Relaxed structures from a DFT study of these cases:
- the etch step (*Ge)(*Si)(*SiH)SiH + H2O2(g) → (*Ge)(*Si)SiH(OH) + *SiH(OH) (H2O2 breaking the Si-Si dimer bond; Ge in place of one of the site's Si neighbours) on Si(100)-(2×1), with one H on each dimer atom
- the etch step H2O2(g) → H2O (near the surface, with no covalent bond to it) + O (on the site's own Si and its neighbour Si), with the surface's Si-Si (the named bond) parted (the first reaction of H2O2 near the Si-Si dimer bond of (*Ge)(*Si)(*SiH)SiH; Ge in place of one of the site's Si neighbours) on Si(100)-(2×1), with one H on each dimer atom

They can include metastable forms and reference structures, such as a clean host or a free molecule. Learned potentials proposed many of the starting structures, and made any amorphous part.

A slab (GeH26O2Si55), relaxed in r2SCAN+rVV10 with the first 32 atoms held:
84
Lattice="10.8715 0 0 0 10.8715 0 0 0 25" pbc="T T F"
H 0.806 0.806 6.005
H 6.239 0.804 6
H 1.912 1.912 6.005
H 7.35 1.914 6
H 3.524 3.524 6.005
H 8.957 3.522 6
H 4.63 4.63 6.005
H 10.068 4.632 6
H 0.804 6.239 6
H 6.242 6.242 6.005
H 7.348 7.348 6.005
H 1.914 7.35 6
H 3.522 8.957 6
H 8.959 8.959 6.005
H 4.632 10.068 6
H 10.066 10.066 6.005
Si 0 0 6.928
Si 5.436 0 6.928
Si 2.718 2.718 6.928
Si 8.154 2.718 6.928
Si 0 5.436 6.928
Si 5.436 5.436 6.928
Si 2.718 8.154 6.928
Si 8.154 8.154 6.928
Si 4.077 1.359 8.287
Si 9.513 1.359 8.287
Si 1.359 4.077 8.287
Si 6.795 4.077 8.287
Si 4.077 6.795 8.287
Si 9.513 6.795 8.287
Si 1.359 9.513 8.287
Si 6.795 9.513 8.287
Si 8.129 0.025 9.643
Si 5.459 2.694 9.644
Si 10.852 2.741 9.645
Si 8.176 5.413 9.641
Si 2.695 5.456 9.644
Si 0.023 8.131 9.641
Si 5.411 8.179 9.643
Si 2.741 10.848 9.644
Si 1.363 1.36 10.922
Si 4.077 4.074 10.921
Si 6.794 6.795 10.914
Si 9.512 9.513 10.914
Si 6.793 1.359 11.087
Si 9.512 4.076 11.081
Si 1.359 6.795 11.08
Si 4.077 9.515 11.087
Si 2.73 2.706 12.242
Si 5.44 5.433 12.229
Si 8.148 8.159 12.228
Si 0.001 10.867 12.229
Si 5.433 0.004 12.494
Si 8.157 2.718 12.483
Si 10.853 5.454 12.474
Si 2.718 8.15 12.482
Si 9.583 1.27 13.72
Si 4.002 1.436 13.749
Si 6.721 4.151 13.722
Si 4.164 6.723 13.719
Si 9.427 6.88 13.721
Si 6.87 9.437 13.725
Si 1.283 9.584 13.719
Ge 1.422 4.012 13.765
Si 7.646 5.942 14.941
Si 5.947 7.647 14.942
Si 10.364 8.661 14.94
Si 8.658 10.359 14.945
Si 2.216 0.482 14.959
Si 0.492 2.163 14.966
Si 4.953 3.22 14.966
Si 3.273 4.941 14.963
H 2.581 0.066 16.343
H 5.366 2.855 16.35
H 2.907 5.381 16.349
H 8.028 5.566 16.334
H 5.561 8.022 16.336
H 10.743 8.278 16.333
H 8.283 10.744 16.338
H 0.078 2.523 16.359
O 2.75 2.681 17.401
H 1.823 2.662 17.68
H 3.427 4.375 17.861
O 3.321 3.569 18.393

A slab (GeH26O2Si55), relaxed in r2SCAN+rVV10 with the first 32 atoms held:
84
Lattice="10.8715 0 0 0 10.8715 0 0 0 25" pbc="T T F"
H 0.806 0.806 6.005
H 6.239 0.804 6
H 1.912 1.912 6.005
H 7.35 1.914 6
H 3.524 3.524 6.005
H 8.957 3.522 6
H 4.63 4.63 6.005
H 10.068 4.632 6
H 0.804 6.239 6
H 6.242 6.242 6.005
H 7.348 7.348 6.005
H 1.914 7.35 6
H 3.522 8.957 6
H 8.959 8.959 6.005
H 4.632 10.068 6
H 10.066 10.066 6.005
Si 0 0 6.928
Si 5.436 0 6.928
Si 2.718 2.718 6.928
Si 8.154 2.718 6.928
Si 0 5.436 6.928
Si 5.436 5.436 6.928
Si 2.718 8.154 6.928
Si 8.154 8.154 6.928
Si 4.077 1.359 8.287
Si 9.513 1.359 8.287
Si 1.359 4.077 8.287
Si 6.795 4.077 8.287
Si 4.077 6.795 8.287
Si 9.513 6.795 8.287
Si 1.359 9.513 8.287
Si 6.795 9.513 8.287
Si 8.129 0.026 9.643
Si 5.46 2.696 9.644
Si 10.849 2.741 9.644
Si 8.174 5.413 9.642
Si 2.697 5.457 9.644
Si 0.024 8.132 9.641
Si 5.412 8.176 9.644
Si 2.741 10.846 9.644
Si 1.361 1.358 10.917
Si 4.079 4.076 10.921
Si 6.79 6.791 10.92
Si 9.514 9.517 10.913
Si 6.795 1.361 11.087
Si 9.507 4.076 11.081
Si 1.361 6.797 11.08
Si 4.077 9.51 11.087
Si 2.727 2.708 12.228
Si 5.439 5.43 12.245
Si 8.15 8.161 12.223
Si 0.003 10.87 12.233
Si 5.432 0.004 12.485
Si 8.154 2.719 12.492
Si 10.854 5.454 12.466
Si 2.721 8.147 12.49
Si 9.589 1.277 13.727
Si 4.004 1.441 13.73
Ge 1.428 4.016 13.75
Si 6.719 4.148 13.744
Si 4.155 6.711 13.739
Si 9.43 6.882 13.711
Si 6.874 9.444 13.716
Si 1.285 9.585 13.724
Si 2.217 0.497 14.945
Si 7.661 5.944 14.944
Si 5.958 7.649 14.925
Si 10.364 8.659 14.939
Si 8.661 10.361 14.941
Si 0.498 2.179 14.968
Si 4.935 3.217 14.972
Si 3.253 4.935 14.993
H 2.602 0.109 16.335
H 5.318 2.789 16.348
H 8.073 5.594 16.333
H 5.586 8.05 16.324
H 10.737 8.273 16.333
H 8.28 10.737 16.336
H 0.12 2.544 16.366
H 2.837 5.321 16.369
O 5.534 5.423 17.448
H 5.393 6.375 17.557
O 4.592 4.892 18.418
H 5.207 4.473 19.034

A slab (GeH26O2Si55), relaxed in r2SCAN+rVV10 with the first 32 atoms held:
84
Lattice="10.8715 0 0 0 10.8715 0 0 0 25" pbc="T T F"
H 0.806 0.806 6.005
H 6.239 0.804 6
H 1.912 1.912 6.005
H 7.35 1.914 6
H 3.524 3.524 6.005
H 8.957 3.522 6
H 4.63 4.63 6.005
H 10.068 4.632 6
H 0.804 6.239 6
H 6.242 6.242 6.005
H 7.348 7.348 6.005
H 1.914 7.35 6
H 3.522 8.957 6
H 8.959 8.959 6.005
H 4.632 10.068 6
H 10.066 10.066 6.005
Si 0 0 6.928
Si 5.436 0 6.928
Si 2.718 2.718 6.928
Si 8.154 2.718 6.928
Si 0 5.436 6.928
Si 5.436 5.436 6.928
Si 2.718 8.154 6.928
Si 8.154 8.154 6.928
Si 4.077 1.359 8.287
Si 9.513 1.359 8.287
Si 1.359 4.077 8.287
Si 6.795 4.077 8.287
Si 4.077 6.795 8.287
Si 9.513 6.795 8.287
Si 1.359 9.513 8.287
Si 6.795 9.513 8.287
Si 8.129 0.024 9.643
Si 5.459 2.695 9.644
Si 10.851 2.741 9.645
Si 8.176 5.413 9.642
Si 2.695 5.457 9.644
Si 0.024 8.131 9.641
Si 5.412 8.178 9.644
Si 2.741 10.848 9.644
Si 1.363 1.36 10.922
Si 4.077 4.075 10.92
Si 6.793 6.794 10.915
Si 9.512 9.512 10.913
Si 6.794 1.359 11.085
Si 9.513 4.077 11.081
Si 1.359 6.795 11.081
Si 4.076 9.514 11.087
Si 2.726 2.713 12.24
Si 5.438 5.433 12.232
Si 8.148 8.158 12.228
Si 0.001 10.868 12.229
Si 5.433 0.003 12.49
Si 8.156 2.718 12.482
Si 10.856 5.453 12.477
Si 2.722 8.146 12.484
Si 9.586 1.274 13.718
Si 4.007 1.443 13.739
Si 6.719 4.149 13.722
Si 4.158 6.713 13.726
Si 9.426 6.877 13.721
Si 6.868 9.437 13.723
Si 1.279 9.577 13.718
Ge 1.429 4.018 13.772
Si 2.206 0.495 14.931
Si 7.643 5.94 14.94
Si 5.945 7.646 14.938
Si 10.359 8.661 14.942
Si 8.656 10.363 14.94
Si 0.483 2.177 14.973
Si 4.949 3.225 14.969
Si 3.268 4.944 14.995
H 2.586 0.085 16.324
H 5.378 2.831 16.339
H 8.022 5.565 16.335
H 5.569 8.024 16.333
H 10.738 8.282 16.336
H 8.282 10.746 16.334
H 0.078 2.518 16.367
H 2.903 5.366 16.376
O 2.649 2.732 17.442
H 2.775 1.777 17.545
O 3.615 3.241 18.4
H 3.019 3.656 19.036

A slab (GeH26O2Si55), relaxed in r2SCAN+rVV10 with the first 32 atoms held:
84
Lattice="10.8715 0 0 0 10.8715 0 0 0 25" pbc="T T F"
H 0.806 0.806 6.005
H 6.239 0.804 6
H 1.912 1.912 6.005
H 7.35 1.914 6
H 3.524 3.524 6.005
H 8.957 3.522 6
H 4.63 4.63 6.005
H 10.068 4.632 6
H 0.804 6.239 6
H 6.242 6.242 6.005
H 7.348 7.348 6.005
H 1.914 7.35 6
H 3.522 8.957 6
H 8.959 8.959 6.005
H 4.632 10.068 6
H 10.066 10.066 6.005
Si 0 0 6.928
Si 5.436 0 6.928
Si 2.718 2.718 6.928
Si 8.154 2.718 6.928
Si 0 5.436 6.928
Si 5.436 5.436 6.928
Si 2.718 8.154 6.928
Si 8.154 8.154 6.928
Si 4.077 1.359 8.287
Si 9.513 1.359 8.287
Si 1.359 4.077 8.287
Si 6.795 4.077 8.287
Si 4.077 6.795 8.287
Si 9.513 6.795 8.287
Si 1.359 9.513 8.287
Si 6.795 9.513 8.287
Si 8.13 0.025 9.643
Si 5.46 2.696 9.644
Si 10.848 2.741 9.644
Si 8.173 5.413 9.642
Si 2.696 5.458 9.645
Si 0.025 8.132 9.641
Si 5.411 8.176 9.644
Si 2.741 10.845 9.643
Si 1.359 1.357 10.915
Si 4.08 4.077 10.921
Si 6.791 6.792 10.92
Si 9.515 9.515 10.913
Si 6.795 1.361 11.086
Si 9.508 4.077 11.08
Si 1.362 6.798 11.081
Si 4.076 9.509 11.087
Si 2.725 2.708 12.225
Si 5.434 5.436 12.246
Si 8.15 8.161 12.223
Si 0.003 10.87 12.234
Si 5.436 0 12.483
Si 8.157 2.718 12.489
Si 10.854 5.454 12.467
Si 2.722 8.146 12.493
Si 9.589 1.275 13.728
Si 3.999 1.432 13.722
Ge 1.426 4.014 13.749
Si 6.725 4.153 13.736
Si 4.16 6.719 13.749
Si 9.433 6.884 13.712
Si 6.872 9.437 13.718
Si 1.284 9.585 13.726
Si 2.215 0.497 14.948
Si 4.929 3.221 14.94
Si 7.652 5.957 14.936
Si 10.362 8.662 14.943
Si 8.656 10.361 14.941
Si 0.496 2.179 14.969
Si 3.247 4.94 14.992
Si 5.948 7.662 14.954
H 2.606 0.112 16.337
H 5.318 2.777 16.319
H 8.074 5.587 16.324
H 5.591 8.067 16.343
H 10.734 8.274 16.336
H 8.276 10.74 16.334
H 0.118 2.546 16.366
H 2.847 5.293 16.381
O 5.404 5.509 17.425
H 6.337 5.567 17.679
H 4.839 3.765 17.852
O 4.909 4.561 18.403

A slab (GeH26O2Si55), relaxed in r2SCAN+rVV10 with the first 32 atoms held:
84
Lattice="10.8715 0 0 0 10.8715 0 0 0 25" pbc="T T F"
H 0.806 0.806 6.005
H 6.239 0.804 6
H 1.912 1.912 6.005
H 7.35 1.914 6
H 3.524 3.524 6.005
H 8.957 3.522 6
H 4.63 4.63 6.005
H 10.068 4.632 6
H 0.804 6.239 6
H 6.242 6.242 6.005
H 7.348 7.348 6.005
H 1.914 7.35 6
H 3.522 8.957 6
H 8.959 8.959 6.005
H 4.632 10.068 6
H 10.066 10.066 6.005
Si 0 0 6.928
Si 5.436 0 6.928
Si 2.718 2.718 6.928
Si 8.154 2.718 6.928
Si 0 5.436 6.928
Si 5.436 5.436 6.928
Si 2.718 8.154 6.928
Si 8.154 8.154 6.928
Si 4.077 1.359 8.287
Si 9.513 1.359 8.287
Si 1.359 4.077 8.287
Si 6.795 4.077 8.287
Si 4.077 6.795 8.287
Si 9.513 6.795 8.287
Si 1.359 9.513 8.287
Si 6.795 9.513 8.287
Si 8.13 0.026 9.643
Si 5.46 2.696 9.644
Si 10.848 2.741 9.644
Si 8.174 5.413 9.642
Si 2.697 5.457 9.645
Si 0.024 8.132 9.641
Si 5.412 8.175 9.644
Si 2.741 10.846 9.643
Si 1.359 1.356 10.916
Si 4.08 4.077 10.922
Si 6.791 6.792 10.919
Si 9.514 9.515 10.913
Si 6.796 1.362 11.087
Si 9.507 4.076 11.081
Si 1.361 6.797 11.08
Si 4.077 9.51 11.086
Si 2.726 2.706 12.225
Si 5.441 5.431 12.246
Si 8.151 8.159 12.224
Si 0.002 10.87 12.234
Si 5.434 0.002 12.484
Si 8.155 2.72 12.493
Si 10.851 5.456 12.467
Si 2.72 8.149 12.49
Si 9.587 1.274 13.729
Si 4 1.435 13.724
Ge 1.418 4.008 13.745
Si 6.724 4.153 13.746
Si 4.159 6.719 13.739
Si 9.426 6.879 13.716
Si 6.873 9.44 13.716
Si 1.283 9.584 13.726
Si 2.217 0.494 14.947
Si 5.96 7.649 14.934
Si 10.362 8.658 14.94
Si 8.658 10.359 14.943
Si 0.496 2.174 14.972
Si 4.94 3.209 14.96
Si 3.255 4.928 14.966
Si 7.66 5.944 14.96
H 2.607 0.108 16.336
H 5.306 2.796 16.344
H 8.073 5.592 16.347
H 5.577 8.084 16.318
H 10.736 8.273 16.334
H 8.275 10.735 16.336
H 0.12 2.546 16.368
H 2.849 5.301 16.357
O 5.512 5.376 17.435
H 4.584 5.345 17.708
H 6.134 7.107 17.835
O 6.052 6.319 18.394

A slab (GeH26O2Si55), relaxed in r2SCAN+rVV10 with the first 32 atoms held:
84
Lattice="10.8715 0 0 0 10.8715 0 0 0 25" pbc="T T F"
H 0.806 0.806 6.005
H 6.239 0.804 6
H 1.912 1.912 6.005
H 7.35 1.914 6
H 3.524 3.524 6.005
H 8.957 3.522 6
H 4.63 4.63 6.005
H 10.068 4.632 6
H 0.804 6.239 6
H 6.242 6.242 6.005
H 7.348 7.348 6.005
H 1.914 7.35 6
H 3.522 8.957 6
H 8.959 8.959 6.005
H 4.632 10.068 6
H 10.066 10.066 6.005
Si 0 0 6.928
Si 5.436 0 6.928
Si 2.718 2.718 6.928
Si 8.154 2.718 6.928
Si 0 5.436 6.928
Si 5.436 5.436 6.928
Si 2.718 8.154 6.928
Si 8.154 8.154 6.928
Si 4.077 1.359 8.287
Si 9.513 1.359 8.287
Si 1.359 4.077 8.287
Si 6.795 4.077 8.287
Si 4.077 6.795 8.287
Si 9.513 6.795 8.287
Si 1.359 9.513 8.287
Si 6.795 9.513 8.287
Si 8.13 0.026 9.644
Si 5.46 2.696 9.644
Si 10.848 2.741 9.643
Si 8.174 5.413 9.642
Si 2.696 5.457 9.645
Si 0.024 8.132 9.642
Si 5.412 8.176 9.644
Si 2.741 10.846 9.643
Si 1.358 1.356 10.915
Si 4.081 4.078 10.922
Si 6.792 6.793 10.919
Si 9.513 9.514 10.915
Si 6.796 1.362 11.087
Si 9.508 4.077 11.081
Si 1.361 6.797 11.081
Si 4.077 9.51 11.086
Si 2.726 2.707 12.224
Si 5.442 5.433 12.245
Si 8.148 8.16 12.226
Si 0.002 10.869 12.234
Si 5.436 -0.001 12.484
Si 8.155 2.721 12.492
Si 10.848 5.459 12.468
Si 2.721 8.147 12.489
Si 9.585 1.273 13.728
Si 4 1.433 13.721
Ge 1.415 4.008 13.744
Si 6.728 4.157 13.744
Si 4.169 6.725 13.738
Si 9.421 6.877 13.72
Si 6.866 9.433 13.721
Si 1.283 9.582 13.725
Si 2.217 0.493 14.945
Si 10.36 8.658 14.939
Si 8.654 10.358 14.941
Si 0.495 2.172 14.97
Si 4.942 3.208 14.951
Si 3.258 4.93 14.953
Si 7.651 5.951 14.966
Si 5.952 7.656 14.963
H 2.607 0.11 16.335
H 5.302 2.797 16.338
H 8.079 5.58 16.344
H 5.564 8.076 16.338
H 10.737 8.276 16.333
H 8.278 10.736 16.336
H 0.121 2.544 16.367
H 2.863 5.299 16.353
O 5.476 5.367 17.455
H 4.525 5.515 17.563
O 6.013 6.33 18.401
H 6.41 5.728 19.044

A slab (GeH26O2Si55), relaxed in r2SCAN+rVV10 with the first 32 atoms held:
84
Lattice="10.8715 0 0 0 10.8715 0 0 0 25" pbc="T T F"
H 0.806 0.806 6.005
H 6.239 0.804 6
H 1.912 1.912 6.005
H 7.35 1.914 6
H 3.524 3.524 6.005
H 8.957 3.522 6
H 4.63 4.63 6.005
H 10.068 4.632 6
H 0.804 6.239 6
H 6.242 6.242 6.005
H 7.348 7.348 6.005
H 1.914 7.35 6
H 3.522 8.957 6
H 8.959 8.959 6.005
H 4.632 10.068 6
H 10.066 10.066 6.005
Si 0 0 6.928
Si 5.436 0 6.928
Si 2.718 2.718 6.928
Si 8.154 2.718 6.928
Si 0 5.436 6.928
Si 5.436 5.436 6.928
Si 2.718 8.154 6.928
Si 8.154 8.154 6.928
Si 4.077 1.359 8.287
Si 9.513 1.359 8.287
Si 1.359 4.077 8.287
Si 6.795 4.077 8.287
Si 4.077 6.795 8.287
Si 9.513 6.795 8.287
Si 1.359 9.513 8.287
Si 6.795 9.513 8.287
Si 8.13 0.025 9.643
Si 5.46 2.697 9.644
Si 10.849 2.741 9.644
Si 8.173 5.413 9.642
Si 2.696 5.457 9.644
Si 0.025 8.132 9.641
Si 5.412 8.176 9.644
Si 2.741 10.846 9.644
Si 1.36 1.357 10.917
Si 4.079 4.077 10.921
Si 6.79 6.792 10.92
Si 9.515 9.515 10.913
Si 6.795 1.361 11.085
Si 9.508 4.077 11.081
Si 1.361 6.797 11.081
Si 4.076 9.509 11.087
Si 2.726 2.708 12.228
Si 5.433 5.435 12.245
Si 8.15 8.161 12.223
Si 0.002 10.87 12.233
Si 5.435 0.002 12.483
Si 8.156 2.719 12.49
Si 10.856 5.452 12.468
Si 2.721 8.146 12.492
Si 9.588 1.276 13.727
Si 4.003 1.436 13.725
Si 6.716 4.148 13.735
Si 4.157 6.717 13.748
Si 9.435 6.884 13.713
Si 6.871 9.439 13.715
Si 1.285 9.585 13.725
Ge 1.43 4.015 13.752
Si 2.218 0.495 14.946
Si 7.646 5.958 14.924
Si 5.947 7.664 14.945
Si 10.362 8.664 14.941
Si 8.655 10.362 14.939
Si 0.499 2.178 14.968
Si 4.934 3.214 14.963
Si 3.256 4.935 14.994
H 2.605 0.107 16.336
H 5.328 2.792 16.338
H 8.048 5.59 16.324
H 5.595 8.064 16.338
H 10.733 8.277 16.336
H 8.275 10.738 16.334
H 0.12 2.544 16.365
H 2.847 5.305 16.378
O 5.448 5.375 17.527
H 6.359 5.704 17.572
O 4.757 6.383 18.31
H 4.445 5.838 19.045

A slab (GeH26O2Si55), relaxed in r2SCAN+rVV10 with the first 32 atoms held:
84
Lattice="10.8715 0 0 0 10.8715 0 0 0 25" pbc="T T F"
H 0.806 0.806 6.005
H 6.239 0.804 6
H 1.912 1.912 6.005
H 7.35 1.914 6
H 3.524 3.524 6.005
H 8.957 3.522 6
H 4.63 4.63 6.005
H 10.068 4.632 6
H 0.804 6.239 6
H 6.242 6.242 6.005
H 7.348 7.348 6.005
H 1.914 7.35 6
H 3.522 8.957 6
H 8.959 8.959 6.005
H 4.632 10.068 6
H 10.066 10.066 6.005
Si 0 0 6.928
Si 5.436 0 6.928
Si 2.718 2.718 6.928
Si 8.154 2.718 6.928
Si 0 5.436 6.928
Si 5.436 5.436 6.928
Si 2.718 8.154 6.928
Si 8.154 8.154 6.928
Si 4.077 1.359 8.287
Si 9.513 1.359 8.287
Si 1.359 4.077 8.287
Si 6.795 4.077 8.287
Si 4.077 6.795 8.287
Si 9.513 6.795 8.287
Si 1.359 9.513 8.287
Si 6.795 9.513 8.287
Si 8.13 0.025 9.643
Si 5.46 2.696 9.644
Si 10.849 2.741 9.644
Si 8.174 5.413 9.642
Si 2.696 5.457 9.644
Si 0.024 8.132 9.641
Si 5.411 8.176 9.644
Si 2.741 10.846 9.644
Si 1.36 1.357 10.917
Si 4.079 4.076 10.921
Si 6.791 6.793 10.919
Si 9.515 9.516 10.914
Si 6.795 1.361 11.086
Si 9.508 4.077 11.081
Si 1.361 6.797 11.08
Si 4.076 9.51 11.087
Si 2.726 2.708 12.228
Si 5.436 5.434 12.243
Si 8.15 8.16 12.224
Si 0.002 10.87 12.235
Si 5.434 0.002 12.485
Si 8.156 2.718 12.49
Si 10.855 5.453 12.467
Si 2.72 8.148 12.491
Si 9.589 1.276 13.729
Si 3.999 1.433 13.727
Si 6.72 4.151 13.735
Si 4.153 6.713 13.741
Si 9.433 6.882 13.712
Si 6.873 9.441 13.718
Si 1.284 9.585 13.727
Ge 1.427 4.015 13.75
Si 7.657 5.948 14.94
Si 5.953 7.649 14.931
Si 10.363 8.659 14.944
Si 8.659 10.36 14.943
Si 2.215 0.496 14.951
Si 0.496 2.179 14.971
Si 4.93 3.22 14.953
Si 3.249 4.939 14.994
H 2.603 0.109 16.339
H 5.323 2.802 16.333
H 8.07 5.59 16.331
H 5.579 8.064 16.322
H 10.735 8.272 16.336
H 8.276 10.737 16.337
H 0.117 2.547 16.367
H 2.845 5.311 16.377
H 6.22 4.633 17.506
O 5.473 5.247 17.521
H 6.085 7.003 17.809
O 5.984 6.261 18.425

A slab (GeH26O2Si55), relaxed in r2SCAN+rVV10 with the first 32 atoms held:
84
Lattice="10.8715 0 0 0 10.8715 0 0 0 25" pbc="T T F"
H 0.806 0.806 6.005
H 6.239 0.804 6
H 1.912 1.912 6.005
H 7.35 1.914 6
H 3.524 3.524 6.005
H 8.957 3.522 6
H 4.63 4.63 6.005
H 10.068 4.632 6
H 0.804 6.239 6
H 6.242 6.242 6.005
H 7.348 7.348 6.005
H 1.914 7.35 6
H 3.522 8.957 6
H 8.959 8.959 6.005
H 4.632 10.068 6
H 10.066 10.066 6.005
Si 0 0 6.928
Si 5.436 0 6.928
Si 2.718 2.718 6.928
Si 8.154 2.718 6.928
Si 0 5.436 6.928
Si 5.436 5.436 6.928
Si 2.718 8.154 6.928
Si 8.154 8.154 6.928
Si 4.077 1.359 8.287
Si 9.513 1.359 8.287
Si 1.359 4.077 8.287
Si 6.795 4.077 8.287
Si 4.077 6.795 8.287
Si 9.513 6.795 8.287
Si 1.359 9.513 8.287
Si 6.795 9.513 8.287
Si 8.132 0.022 9.642
Si 5.462 2.693 9.645
Si 10.869 2.733 9.644
Si 8.156 5.42 9.642
Si 2.692 5.46 9.646
Si 0.023 8.132 9.64
Si 5.419 8.158 9.643
Si 2.733 10.867 9.643
Si 4.078 4.075 10.917
Si 9.514 9.513 10.916
Si 1.389 1.386 10.965
Si 9.513 4.079 11.035
Si 6.765 6.767 10.963
Si 4.074 9.511 11.04
Si 6.799 1.356 11.084
Si 1.355 6.799 11.082
Si 0.008 0.003 12.234
Si 8.146 8.152 12.229
Si 2.766 2.757 12.3
Si 5.387 5.397 12.303
Si 8.191 2.724 12.449
Si 10.83 5.439 12.443
Si 2.728 8.178 12.453
Si 5.43 10.838 12.45
Si 9.595 1.281 13.721
Si 4.02 1.382 13.731
Si 6.764 4.127 13.722
Si 4.123 6.757 13.744
Si 9.429 6.873 13.714
Si 6.869 9.433 13.717
Si 1.287 9.585 13.717
Ge 1.403 4.052 13.777
Si 7.647 5.946 14.945
Si 5.942 7.654 14.948
Si 10.361 8.662 14.929
Si 8.662 10.359 14.925
Si 2.21 0.488 14.961
Si 0.496 2.183 14.977
Si 5.613 2.534 15.014
Si 2.579 5.638 15.131
H 6.646 1.531 15.415
H 1.56 6.665 15.483
H 8.028 5.576 16.342
H 5.587 8.035 16.347
H 10.717 8.3 16.332
H 8.301 10.722 16.328
H 2.589 0.095 16.35
H 0.109 2.526 16.377
O 4.956 3.113 16.447
H 3.773 4.34 16.545
O 3.13 5.075 16.561
H 5.58 3.236 17.168
